Relaxed surfaces of CaTaN2 (R-3m)

Miller indices refer to the conventional cell with roughly a = 3.1 Å, c = 16.8 Å. A slab's termination, or an adsorbate's site, needn't be the most stable one. Unless it was free, the lattice is the bulk crystal's, which may come from another functional.

A (10-14) slab (7 Ca, 14 N and 7 Ta atoms), relaxed in r2SCAN:
28
Lattice="3.1629 0 0 0 6.6409 0 0 0 28.9744" pbc="T T F"
Ca 1.581 2.091 7.479
N 0 4.066 7.546
N 0 0.243 7.665
Ta 1.581 5.439 7.84
N 1.581 5.467 9.785
N 1.581 1.85 9.901
Ca 0 3.579 9.948
Ta 0 0.424 9.977
N 0 0.295 12.137
Ta 1.581 1.777 12.124
Ca 1.581 5.138 12.192
N 0 3.3 12.355
N 1.581 1.861 14.378
Ca 0 0 14.487
Ta 0 3.32 14.487
N 1.581 4.779 14.597
N 0 3.341 16.619
Ca 1.581 1.503 16.782
N 0 6.346 16.837
Ta 1.581 4.864 16.85
Ca 0 3.062 19.026
Ta 0 6.216 18.998
N 1.581 4.791 19.073
N 1.581 1.174 19.19
Ta 1.581 1.202 21.134
N 0 6.398 21.309
N 0 2.575 21.428
Ca 1.581 4.55 21.496
